Relaxed structures from a DFT study of the etch step (*Si)2(*SiH)SiF + H2O(g) → (*Si)2SiF(OH) + *SiH2 (H2O breaking the Si-Si dimer bond) on Si(100)-(2×1), with one H on each dimer atom

They can include metastable forms and reference structures, such as a clean host or a free molecule. Learned potentials proposed many of the starting structures, and made any amorphous part.

A slab (FH25OSi56), relaxed in r2SCAN+rVV10 with the first 32 atoms held:
83
Lattice="10.8715 0 0 0 10.8715 0 0 0 25" pbc="T T F"
H 0.806 0.806 6.005
H 6.239 0.804 6
H 1.912 1.912 6.005
H 7.35 1.914 6
H 3.524 3.524 6.005
H 8.957 3.522 6
H 4.63 4.63 6.005
H 10.068 4.632 6
H 0.804 6.239 6
H 6.242 6.242 6.005
H 7.348 7.348 6.005
H 1.914 7.35 6
H 3.522 8.957 6
H 8.959 8.959 6.005
H 4.632 10.068 6
H 10.066 10.066 6.005
Si 0 0 6.928
Si 5.436 0 6.928
Si 2.718 2.718 6.928
Si 8.154 2.718 6.928
Si 0 5.436 6.928
Si 5.436 5.436 6.928
Si 2.718 8.154 6.928
Si 8.154 8.154 6.928
Si 4.077 1.359 8.287
Si 9.513 1.359 8.287
Si 1.359 4.077 8.287
Si 6.795 4.077 8.287
Si 4.077 6.795 8.287
Si 9.513 6.795 8.287
Si 1.359 9.513 8.287
Si 6.795 9.513 8.287
Si 8.129 0.023 9.643
Si 5.458 2.693 9.644
Si 10.851 2.741 9.643
Si 8.176 5.413 9.643
Si 2.695 5.457 9.644
Si 0.024 8.129 9.642
Si 5.411 8.179 9.642
Si 2.741 10.852 9.644
Si 1.362 1.364 10.924
Si 4.075 4.073 10.92
Si 6.792 6.796 10.915
Si 9.513 9.511 10.913
Si 6.792 1.357 11.085
Si 9.514 4.077 11.08
Si 1.36 6.792 11.083
Si 4.077 9.517 11.082
Si 5.438 5.43 12.23
Si 8.154 8.153 12.23
Si 0.001 10.869 12.227
Si 2.727 2.715 12.252
Si 5.434 -0.001 12.492
Si 8.157 2.716 12.477
Si -0.001 5.434 12.484
Si 2.715 8.16 12.477
Si 9.59 1.279 13.715
Si 1.426 3.999 13.739
Si 6.723 4.148 13.717
Si 4.157 6.732 13.714
Si 9.436 6.871 13.722
Si 6.874 9.433 13.724
Si 1.284 9.593 13.721
Si 4.005 1.429 13.751
Si 0.502 2.197 14.948
Si 3.25 4.923 14.911
Si 7.649 5.936 14.938
Si 5.95 7.642 14.944
Si 10.368 8.66 14.938
Si 8.665 10.363 14.939
Si 2.208 0.499 14.962
Si 4.955 3.216 14.956
H 2.564 0.081 16.348
H 0.069 2.571 16.327
H 5.357 2.882 16.35
H 8.027 5.558 16.332
H 5.567 8.018 16.336
H 10.745 8.281 16.332
H 8.29 10.744 16.333
F 2.852 5.37 16.427
O 2.784 2.732 17.44
H 2.688 3.688 17.529
H 1.992 2.366 17.844

A slab (FH25OSi56), relaxed in r2SCAN+rVV10 with the first 32 atoms held:
83
Lattice="10.8715 0 0 0 10.8715 0 0 0 25" pbc="T T F"
H 0.806 0.806 6.005
H 6.239 0.804 6
H 1.912 1.912 6.005
H 7.35 1.914 6
H 3.524 3.524 6.005
H 8.957 3.522 6
H 4.63 4.63 6.005
H 10.068 4.632 6
H 0.804 6.239 6
H 6.242 6.242 6.005
H 7.348 7.348 6.005
H 1.914 7.35 6
H 3.522 8.957 6
H 8.959 8.959 6.005
H 4.632 10.068 6
H 10.066 10.066 6.005
Si 0 0 6.928
Si 5.436 0 6.928
Si 2.718 2.718 6.928
Si 8.154 2.718 6.928
Si 0 5.436 6.928
Si 5.436 5.436 6.928
Si 2.718 8.154 6.928
Si 8.154 8.154 6.928
Si 4.077 1.359 8.287
Si 9.513 1.359 8.287
Si 1.359 4.077 8.287
Si 6.795 4.077 8.287
Si 4.077 6.795 8.287
Si 9.513 6.795 8.287
Si 1.359 9.513 8.287
Si 6.795 9.513 8.287
Si 8.131 0.024 9.643
Si 5.46 2.695 9.644
Si 10.847 2.742 9.642
Si 8.172 5.413 9.644
Si 2.696 5.459 9.644
Si 0.025 8.13 9.643
Si 5.412 8.174 9.643
Si 2.741 10.849 9.643
Si 1.358 1.361 10.915
Si 4.081 4.079 10.92
Si 6.79 6.792 10.923
Si 9.513 9.512 10.914
Si 6.796 1.361 11.085
Si 9.509 4.077 11.081
Si 1.362 6.795 11.084
Si 4.077 9.511 11.08
Si 0.001 -0.001 12.231
Si 2.723 2.716 12.23
Si 8.156 8.152 12.228
Si 5.436 5.43 12.252
Si 8.155 2.72 12.49
Si 10.864 5.439 12.477
Si 2.721 8.154 12.486
Si 5.44 10.865 12.477
Si 9.591 1.279 13.724
Si 4.005 1.425 13.715
Si 1.421 3.997 13.713
Si 6.729 4.155 13.747
Si 4.16 6.733 13.743
Si 9.43 6.867 13.722
Si 6.871 9.429 13.717
Si 1.282 9.588 13.724
Si 2.215 0.504 14.939
Si 0.511 2.205 14.942
Si 4.934 3.205 14.937
Si 3.227 4.911 14.908
Si 10.364 8.656 14.938
Si 8.661 10.358 14.935
Si 7.651 5.952 14.969
Si 5.954 7.657 14.969
H 2.596 0.132 16.334
H 0.136 2.588 16.335
H 5.27 2.804 16.338
H 8.079 5.575 16.346
H 5.573 8.095 16.338
H 10.735 8.283 16.334
H 8.287 10.726 16.333
F 2.784 5.291 16.43
O 5.428 5.553 17.443
H 4.476 5.454 17.557
H 5.802 4.734 17.778

A slab (FH25OSi56), relaxed in r2SCAN+rVV10 with the first 32 atoms held:
83
Lattice="10.8715 0 0 0 10.8715 0 0 0 25" pbc="T T F"
H 0.806 0.806 6.005
H 6.239 0.804 6
H 1.912 1.912 6.005
H 7.35 1.914 6
H 3.524 3.524 6.005
H 8.957 3.522 6
H 4.63 4.63 6.005
H 10.068 4.632 6
H 0.804 6.239 6
H 6.242 6.242 6.005
H 7.348 7.348 6.005
H 1.914 7.35 6
H 3.522 8.957 6
H 8.959 8.959 6.005
H 4.632 10.068 6
H 10.066 10.066 6.005
Si 0 0 6.928
Si 5.436 0 6.928
Si 2.718 2.718 6.928
Si 8.154 2.718 6.928
Si 0 5.436 6.928
Si 5.436 5.436 6.928
Si 2.718 8.154 6.928
Si 8.154 8.154 6.928
Si 4.077 1.359 8.287
Si 9.513 1.359 8.287
Si 1.359 4.077 8.287
Si 6.795 4.077 8.287
Si 4.077 6.795 8.287
Si 9.513 6.795 8.287
Si 1.359 9.513 8.287
Si 6.795 9.513 8.287
Si 8.131 0.022 9.642
Si 5.461 2.692 9.645
Si 10.868 2.734 9.644
Si 8.159 5.42 9.642
Si 2.691 5.462 9.645
Si 0.023 8.131 9.643
Si 5.419 8.157 9.644
Si 2.734 10.866 9.642
Si 4.076 4.077 10.915
Si 9.513 9.513 10.917
Si 1.385 1.383 10.96
Si 9.517 4.083 11.039
Si 6.771 6.768 10.961
Si 4.071 9.508 11.039
Si 6.797 1.357 11.083
Si 1.356 6.797 11.087
Si 0.005 0.004 12.233
Si 8.15 8.149 12.233
Si 2.759 2.76 12.296
Si 5.394 5.395 12.296
Si 8.189 2.73 12.444
Si 5.424 10.836 12.445
Si 10.842 5.433 12.459
Si 2.721 8.183 12.459
Si 9.59 1.288 13.714
Si 4.02 1.383 13.726
Si 1.389 4.019 13.732
Si 6.772 4.133 13.725
Si 4.135 6.765 13.733
Si 9.436 6.878 13.727
Si 6.865 9.435 13.714
Si 1.276 9.589 13.727
Si 10.351 8.674 14.946
Si 8.655 10.37 14.92
Si 2.206 0.5 14.954
Si 0.498 2.206 14.952
Si 5.603 2.551 15.008
Si 7.654 5.948 14.953
Si 5.948 7.655 14.952
Si 2.633 5.52 15.053
H 6.603 1.551 15.481
F 1.561 6.591 15.592
H 2.58 0.124 16.348
H 0.116 2.575 16.346
H 5.049 3.106 16.282
H 8.03 5.573 16.348
H 5.579 8.037 16.347
H 8.285 10.74 16.317
H 3.911 4.246 16.425
H 10.675 8.35 16.361
O 3.227 4.925 16.451

A slab (FH25OSi56), relaxed in r2SCAN+rVV10 with the first 32 atoms held:
83
Lattice="10.8715 0 0 0 10.8715 0 0 0 25" pbc="T T F"
H 0.806 0.806 6.005
H 6.239 0.804 6
H 1.912 1.912 6.005
H 7.35 1.914 6
H 3.524 3.524 6.005
H 8.957 3.522 6
H 4.63 4.63 6.005
H 10.068 4.632 6
H 0.804 6.239 6
H 6.242 6.242 6.005
H 7.348 7.348 6.005
H 1.914 7.35 6
H 3.522 8.957 6
H 8.959 8.959 6.005
H 4.632 10.068 6
H 10.066 10.066 6.005
Si 0 0 6.928
Si 5.436 0 6.928
Si 2.718 2.718 6.928
Si 8.154 2.718 6.928
Si 0 5.436 6.928
Si 5.436 5.436 6.928
Si 2.718 8.154 6.928
Si 8.154 8.154 6.928
Si 4.077 1.359 8.287
Si 9.513 1.359 8.287
Si 1.359 4.077 8.287
Si 6.795 4.077 8.287
Si 4.077 6.795 8.287
Si 9.513 6.795 8.287
Si 1.359 9.513 8.287
Si 6.795 9.513 8.287
Si 8.131 0.022 9.642
Si 5.461 2.693 9.644
Si 10.868 2.734 9.644
Si 8.159 5.42 9.642
Si 2.691 5.462 9.645
Si 0.023 8.131 9.643
Si 5.419 8.157 9.644
Si 2.734 10.866 9.642
Si 4.077 4.078 10.915
Si 9.513 9.513 10.917
Si 1.386 1.383 10.96
Si 9.518 4.083 11.039
Si 6.771 6.769 10.96
Si 4.071 9.508 11.039
Si 6.797 1.357 11.083
Si 1.356 6.798 11.087
Si 0.005 0.004 12.233
Si 8.15 8.15 12.233
Si 2.758 2.761 12.296
Si 5.395 5.395 12.295
Si 8.189 2.73 12.444
Si 5.424 10.837 12.445
Si 10.842 5.433 12.459
Si 2.722 8.183 12.459
Si 9.59 1.288 13.713
Si 4.019 1.383 13.726
Si 1.388 4.019 13.733
Si 6.772 4.133 13.725
Si 4.135 6.764 13.732
Si 9.435 6.878 13.726
Si 6.865 9.435 13.714
Si 1.276 9.589 13.726
Si 10.351 8.674 14.946
Si 8.656 10.37 14.92
Si 2.205 0.5 14.954
Si 0.497 2.206 14.952
Si 5.606 2.548 15.007
Si 7.654 5.948 14.954
Si 5.947 7.654 14.952
Si 2.636 5.518 15.055
H 6.606 1.544 15.47
F 1.573 6.594 15.599
H 2.581 0.125 16.348
H 0.115 2.575 16.346
H 5.07 3.105 16.287
H 8.031 5.573 16.348
H 5.58 8.039 16.346
H 8.288 10.74 16.318
H 3.878 4.197 16.417
O 3.234 4.914 16.448
H 10.676 8.348 16.36

A slab (FH25OSi56), relaxed in r2SCAN+rVV10 with the first 32 atoms held:
83
Lattice="10.8715 0 0 0 10.8715 0 0 0 25" pbc="T T F"
H 0.806 0.806 6.005
H 6.239 0.804 6
H 1.912 1.912 6.005
H 7.35 1.914 6
H 3.524 3.524 6.005
H 8.957 3.522 6
H 4.63 4.63 6.005
H 10.068 4.632 6
H 0.804 6.239 6
H 6.242 6.242 6.005
H 7.348 7.348 6.005
H 1.914 7.35 6
H 3.522 8.957 6
H 8.959 8.959 6.005
H 4.632 10.068 6
H 10.066 10.066 6.005
Si 0 0 6.928
Si 5.436 0 6.928
Si 2.718 2.718 6.928
Si 8.154 2.718 6.928
Si 0 5.436 6.928
Si 5.436 5.436 6.928
Si 2.718 8.154 6.928
Si 8.154 8.154 6.928
Si 4.077 1.359 8.287
Si 9.513 1.359 8.287
Si 1.359 4.077 8.287
Si 6.795 4.077 8.287
Si 4.077 6.795 8.287
Si 9.513 6.795 8.287
Si 1.359 9.513 8.287
Si 6.795 9.513 8.287
Si 8.13 0.024 9.643
Si 5.462 2.692 9.646
Si 10.868 2.734 9.645
Si 8.16 5.419 9.641
Si 2.692 5.462 9.645
Si 0.021 8.132 9.642
Si 5.421 8.155 9.644
Si 2.734 10.866 9.64
Si 4.076 4.078 10.916
Si 9.511 9.512 10.917
Si 1.387 1.382 10.96
Si 9.514 4.08 11.04
Si 6.772 6.765 10.962
Si 4.074 9.512 11.035
Si 6.797 1.358 11.087
Si 1.354 6.797 11.085
Si 0.003 0.005 12.232
Si 8.149 8.147 12.235
Si 2.764 2.754 12.297
Si 5.397 5.39 12.3
Si 2.718 8.191 12.448
Si 5.421 10.839 12.447
Si 8.18 2.738 12.452
Si 10.837 5.434 12.457
Si 9.584 1.288 13.712
Si 4.031 1.391 13.736
Si 1.386 4.017 13.722
Si 6.755 4.125 13.748
Si 4.14 6.784 13.715
Si 9.431 6.874 13.729
Si 6.865 9.437 13.714
Si 1.274 9.589 13.723
Si 2.211 0.497 14.945
Si 0.501 2.201 14.943
Si 10.354 8.669 14.943
Si 8.659 10.365 14.921
Si 5.628 2.518 15.045
Si 2.66 5.516 15.005
Si 7.648 5.945 14.958
Si 5.948 7.658 14.954
H 6.663 1.478 15.322
F 1.575 6.536 15.63
H 2.57 0.125 16.346
H 0.129 2.572 16.342
O 3.501 4.877 16.257
H 5.572 8.043 16.346
H 8.295 10.73 16.321
H 5.148 2.976 16.37
H 8.027 5.584 16.355
H 10.685 8.345 16.357
H 3.094 4.2 16.802

A slab (FH25OSi56), relaxed in r2SCAN+rVV10 with the first 32 atoms held:
83
Lattice="10.8715 0 0 0 10.8715 0 0 0 25" pbc="T T F"
H 0.806 0.806 6.006
H 6.239 0.804 6
H 1.912 1.912 6.006
H 7.35 1.914 6
H 3.524 3.524 6.006
H 8.957 3.522 6
H 4.63 4.63 6.006
H 10.068 4.632 6
H 0.804 6.239 6
H 6.242 6.242 6.006
H 7.348 7.348 6.006
H 1.914 7.35 6
H 3.522 8.957 6
H 8.959 8.959 6.006
H 4.632 10.068 6
H 10.066 10.066 6.006
Si 0 0 6.928
Si 5.436 0 6.928
Si 2.718 2.718 6.928
Si 8.154 2.718 6.928
Si 0 5.436 6.928
Si 5.436 5.436 6.928
Si 2.718 8.154 6.928
Si 8.154 8.154 6.928
Si 4.077 1.359 8.287
Si 9.513 1.359 8.287
Si 1.359 4.077 8.287
Si 6.795 4.077 8.287
Si 4.077 6.795 8.287
Si 9.513 6.795 8.287
Si 1.359 9.513 8.287
Si 6.795 9.513 8.287
Si 8.13 0.024 9.643
Si 5.461 2.692 9.646
Si 10.87 2.733 9.644
Si 8.16 5.42 9.641
Si 2.692 5.462 9.646
Si 0.022 8.132 9.643
Si 5.42 8.157 9.645
Si 2.734 10.866 9.642
Si 4.076 4.077 10.916
Si 9.513 9.514 10.917
Si 1.389 1.383 10.962
Si 9.514 4.079 11.036
Si 6.772 6.766 10.96
Si 4.074 9.512 11.039
Si 6.796 1.357 11.087
Si 1.356 6.799 11.085
Si 0.005 0.005 12.234
Si 8.149 8.15 12.232
Si 2.764 2.756 12.3
Si 5.399 5.39 12.296
Si 8.186 2.733 12.448
Si 10.836 5.434 12.45
Si 2.72 8.19 12.454
Si 5.416 10.844 12.452
Si 9.589 1.288 13.713
Si 4.029 1.397 13.747
Si 1.373 4.013 13.717
Si 6.761 4.122 13.737
Si 4.136 6.769 13.718
Si 9.436 6.878 13.723
Si 6.866 9.441 13.712
Si 1.28 9.594 13.727
Si 7.655 5.943 14.945
Si 5.952 7.652 14.942
Si 10.357 8.67 14.942
Si 8.661 10.366 14.921
Si 2.208 0.505 14.956
Si 0.497 2.205 14.954
Si 5.635 2.524 15.044
Si 2.643 5.495 15.006
H 6.677 1.49 15.319
F 1.62 6.572 15.638
H 0.112 2.582 16.345
O 3.304 4.666 16.255
H 8.027 5.582 16.346
H 5.577 8.024 16.341
H 8.296 10.729 16.321
H 2.57 0.123 16.353
H 5.173 2.998 16.369
H 10.685 8.338 16.355
H 3.967 5.099 16.799
